Relaxed structures: P-3m1 Co2AlSi2(0001) on P63/mmc Ru(10-10)

7 cells of Co2AlSi2(0001) on 8 of Ru(10-10), with [1-100] along [2-42-3]; the film is strained by +2.5% and −1.7% in the plane and +0.1% along its normal. The learned potential PET-MAD placed the film on the substrate, for up to three pairs of terminations. DFT then relaxed up to 6 Å on each side of the interface, with the rest of the substrate held and the rest of the film rigid, and the same atoms of each slab alone.

The interface (21 Al, 42 Co, 80 Ru and 42 Si atoms), relaxed in r2SCAN+rVV10:
185
Lattice="5.3983 4.2669 0 -10.7966 8.5338 0 0 0 38.4" pbc="T T F"
Ru -2.698 3.196 7.387
Ru 0.001 3.196 7.387
Ru 2.7 3.196 7.387
Ru -8.096 7.463 7.387
Ru -5.397 7.463 7.387
Ru -2.698 7.463 7.387
Ru 0.001 7.463 7.387
Ru -5.397 11.73 7.387
Ru -4.047 5.33 8.049
Ru -1.348 5.33 8.049
Ru 1.352 5.33 8.049
Ru 4.051 5.33 8.049
Ru -9.445 9.597 8.049
Ru -6.746 9.597 8.049
Ru -4.047 9.597 8.049
Ru -1.348 9.597 8.049
Ru -1.35 3.199 9.573
Ru 1.349 3.199 9.573
Ru 4.048 3.199 9.573
Ru -6.749 7.466 9.573
Ru -4.049 7.466 9.573
Ru -1.35 7.466 9.573
Ru 1.349 7.466 9.573
Ru -4.05 11.732 9.573
Ru 0 1.065 10.342
Ru -5.399 5.332 10.342
Ru -2.699 5.332 10.342
Ru 0 5.332 10.342
Ru 2.699 5.332 10.342
Ru -8.098 9.598 10.342
Ru -5.399 9.598 10.342
Ru -2.699 9.598 10.342
Ru -2.7 3.2 11.927
Ru -0.001 3.2 11.927
Ru 2.698 3.2 11.927
Ru -8.098 7.466 11.927
Ru -5.399 7.466 11.927
Ru -2.7 7.466 11.927
Ru -0.001 7.466 11.927
Ru -5.399 11.733 11.927
Ru -1.344 1.07 12.691
Ru 1.333 1.062 12.718
Ru -6.747 5.339 12.699
Ru -4.045 5.342 12.68
Ru -1.353 5.325 12.699
Ru 1.359 5.32 12.692
Ru -6.747 9.594 12.687
Ru -4.05 9.601 12.692
Ru -4.029 3.207 14.215
Ru -1.362 7.465 14.246
Ru -1.343 3.178 14.29
Ru 1.356 3.2 14.288
Ru -6.767 7.45 14.279
Ru -4.048 7.459 14.284
Ru -6.726 11.749 14.256
Ru -4.072 11.732 14.316
Ru -5.385 5.318 14.986
Ru -2.693 5.316 15.017
Ru 0.003 5.334 14.995
Ru 2.705 5.345 15.025
Ru -8.102 9.62 14.99
Ru -5.396 9.598 15.029
Ru -2.722 9.597 15.032
Ru -0.001 1.076 15.093
Ru 0.038 7.487 16.443
Ru -2.689 3.205 16.534
Ru 2.772 3.28 16.532
Ru -0.001 3.231 16.598
Ru -5.38 7.349 16.559
Ru -8.167 7.404 16.622
Ru -2.735 7.422 16.55
Ru -5.424 11.744 16.645
Ru -6.79 9.384 17.139
Ru 1.462 1.246 17.296
Ru -1.311 5.412 17.279
Ru 1.312 5.409 17.289
Ru -1.337 9.493 17.28
Ru -4.105 9.488 17.36
Ru -4.035 5.214 17.618
Ru -1.383 1.16 17.682
Si -1.72 3.632 18.725
Si -0.335 7.533 18.737
Si 2.215 3.955 18.798
Si -4.033 7.271 18.772
Si -7.987 6.352 18.927
Si -10.344 8.836 19.008
Si -5.988 10.233 19.001
Co 0.317 2.772 19.428
Co 1.9 6.66 19.439
Co -8.14 8.539 19.501
Co -5.815 5.502 19.642
Co -2.083 6.102 19.588
Co 4.151 3.599 19.879
Al 0.059 5.162 19.92
Co -4.224 9.196 19.913
Al -3.783 4.605 20.312
Al -1.507 1.554 20.436
Al -6.067 7.757 20.386
Al 2.371 2.141 20.528
Al -2.171 8.322 20.482
Al -4.48 11.361 20.778
Co -0.133 7.369 21.05
Co -1.693 3.791 21.05
Co 2.019 4.441 21.099
Co -4 6.852 21.148
Co 0.607 0.795 21.212
Co -7.762 6.335 21.187
Co -6.355 9.943 21.224
Si -1.933 6.012 21.934
Si 1.871 6.65 21.931
Si 0.311 3.026 21.952
Si -5.752 5.469 21.976
Si -8.057 8.524 22.006
Si 4.138 3.638 22.075
Si -4.286 9.027 22.083
Si 0.602 0.772 23.419
Si -1.732 3.803 23.355
Si 2.075 4.427 23.379
Si -7.878 6.266 23.406
Si -4.025 6.832 23.393
Si -0.189 7.459 23.35
Si -6.356 9.905 23.432
Co 0.339 3.001 24.244
Co 4.195 3.61 24.244
Co -5.83 5.439 24.244
Co -1.974 6.048 24.244
Co 1.882 6.658 24.244
Co -8.144 8.487 24.244
Co -4.288 9.096 24.244
Al -1.453 1.579 24.982
Al 2.402 2.189 24.982
Al -3.767 4.627 24.982
Al 0.089 5.237 24.982
Al -6.081 7.675 24.982
Al -2.225 8.285 24.982
Al -4.538 11.332 24.982
Co 0.609 0.768 25.726
Co -1.704 3.816 25.726
Co 2.152 4.425 25.726
Co -7.874 6.254 25.726
Co -4.018 6.864 25.726
Co -0.162 7.473 25.726
Co -6.332 9.911 25.726
Si 0.36 3.008 26.559
Si 4.216 3.618 26.559
Si -5.809 5.447 26.559
Si -1.953 6.056 26.559
Si 1.902 6.666 26.559
Si -8.123 8.494 26.559
Si -4.267 9.104 26.559
Si 0.591 0.772 27.994
Si -1.723 3.82 27.994
Si 2.133 4.43 27.994
Si -7.892 6.258 27.994
Si -4.037 6.868 27.994
Si -0.181 7.478 27.994
Si -6.35 9.916 27.994
Co 0.351 3.011 28.785
Co 4.207 3.621 28.785
Co -5.819 5.449 28.785
Co -1.963 6.059 28.785
Co 1.893 6.668 28.785
Co -8.133 8.497 28.785
Co -4.277 9.107 28.785
Al -1.446 1.589 29.659
Al 2.41 2.199 29.659
Al -3.759 4.637 29.659
Al 0.097 5.247 29.659
Al -6.073 7.685 29.659
Al -2.217 8.295 29.659
Al -4.531 11.342 29.659
Co 0.62 0.777 30.323
Co -1.694 3.825 30.323
Co 2.162 4.434 30.323
Co -7.863 6.263 30.323
Co -4.007 6.873 30.323
Co -0.151 7.482 30.323
Co -6.321 9.92 30.323
Si 0.36 3.013 31.067
Si 4.216 3.622 31.067
Si -5.809 5.451 31.067
Si -1.953 6.06 31.067
Si 1.903 6.67 31.067
Si -8.123 8.499 31.067
Si -4.267 9.108 31.067

The strained slab of P-3m1 Co2AlSi2(0001) alone (21 Al, 42 Co and 42 Si atoms), relaxed in r2SCAN+rVV10:
105
Lattice="5.3983 4.2669 0 -10.7966 8.5338 0 0 0 25.6" pbc="T T F"
Si 0.585 0.75 6.693
Si -1.728 3.798 6.693
Si 2.128 4.408 6.693
Si -4.042 6.846 6.693
Si -0.186 7.455 6.693
Si -6.355 9.894 6.693
Si -2.499 10.503 6.693
Co 0.335 2.989 7.443
Co 4.191 3.599 7.443
Co -5.834 5.427 7.443
Co -1.978 6.037 7.443
Co 1.878 6.646 7.443
Co -8.148 8.475 7.443
Co -4.292 9.085 7.443
Al -1.456 1.568 8.132
Al 2.4 2.177 8.132
Al -3.77 4.616 8.132
Al 0.086 5.225 8.132
Al -6.083 7.663 8.132
Al -2.227 8.273 8.132
Al -4.541 11.321 8.132
Co 0.604 0.756 8.983
Co -1.71 3.803 8.983
Co 2.146 4.413 8.983
Co -7.88 6.242 8.983
Co -4.024 6.851 8.983
Co -0.168 7.461 8.983
Co -6.337 9.899 8.983
Si 0.36 2.993 9.79
Si 4.216 3.603 9.79
Si -5.81 5.432 9.79
Si -1.954 6.041 9.79
Si 1.902 6.651 9.79
Si -8.123 8.479 9.79
Si -4.268 9.089 9.79
Si 0.588 0.75 11.208
Si -1.725 3.798 11.208
Si 2.131 4.407 11.208
Si -4.039 6.846 11.208
Si -0.183 7.455 11.208
Si -6.352 9.893 11.208
Si -2.496 10.503 11.208
Co 0.342 2.987 12.06
Co 4.198 3.597 12.06
Co -5.828 5.426 12.06
Co -1.972 6.035 12.06
Co 1.884 6.645 12.06
Co -8.142 8.473 12.06
Co -4.285 9.083 12.06
Al -1.451 1.566 12.798
Al 2.405 2.175 12.798
Al -3.764 4.614 12.798
Al 0.092 5.223 12.798
Al -6.078 7.662 12.798
Al -2.222 8.271 12.798
Al -4.536 11.319 12.798
Co 0.612 0.754 13.542
Co -1.702 3.802 13.542
Co 2.154 4.412 13.542
Co -7.871 6.24 13.542
Co -4.015 6.85 13.542
Co -0.159 7.46 13.542
Co -6.329 9.898 13.542
Si 0.363 2.995 14.375
Si 4.218 3.604 14.375
Si -5.807 5.433 14.375
Si -1.951 6.043 14.375
Si 1.905 6.652 14.375
Si -8.12 8.481 14.375
Si -4.265 9.09 14.375
Si 0.593 0.759 15.81
Si -1.72 3.807 15.81
Si 2.135 4.416 15.81
Si -7.89 6.245 15.81
Si -4.034 6.854 15.81
Si -0.178 7.464 15.81
Si -6.348 9.902 15.81
Co 0.353 2.998 16.601
Co 4.209 3.607 16.601
Co -5.816 5.436 16.601
Co -1.96 6.045 16.601
Co 1.895 6.655 16.601
Co -8.13 8.483 16.601
Co -4.274 9.093 16.601
Al -1.443 1.576 17.475
Al 2.413 2.186 17.475
Al -3.757 4.624 17.475
Al 0.099 5.233 17.475
Al -6.07 7.671 17.475
Al -2.214 8.281 17.475
Al -4.528 11.329 17.475
Co 0.622 0.763 18.139
Co -1.691 3.811 18.139
Co 2.164 4.421 18.139
Co -7.861 6.25 18.139
Co -4.005 6.859 18.139
Co -0.149 7.469 18.139
Co -6.319 9.907 18.139
Si 0.363 2.999 18.883
Si 4.218 3.609 18.883
Si -5.807 5.437 18.883
Si -1.951 6.047 18.883
Si 1.905 6.656 18.883
Si -8.12 8.485 18.883
Si -4.264 9.095 18.883
